Relaxed structures from a DFT study of a free-standing 0.21 nm thick (110) film of RuSi (Pm-3m); 1 atomic layer

They can include metastable forms, forms that only their symmetry keeps from distorting, and reference structures, such as a clean host or a free molecule. Many lattices were held, and may come from another functional.

A film (1 Ru and 1 Si atoms), relaxed in PBEsol:
2
Lattice="2.9158 0 0 0 4.1235 0 0 0 15" pbc="T T F"
Si 1.458 0 7.5
Ru 0 2.062 7.5

A film (1 Ru and 1 Si atoms), relaxed in r2SCAN:
2
Lattice="2.9158 0 0 0 4.1235 0 0 0 15" pbc="T T F"
Si 1.458 0 7.5
Ru 0 2.062 7.5

A film (1 Ru and 1 Si atoms, net moment 1.4 μB), relaxed in r2SCAN:
2
Lattice="2.9158 0 0 0 4.1235 0 0 0 15" pbc="T T F"
Si 1.458 0 7.5
Ru 0 2.062 7.5
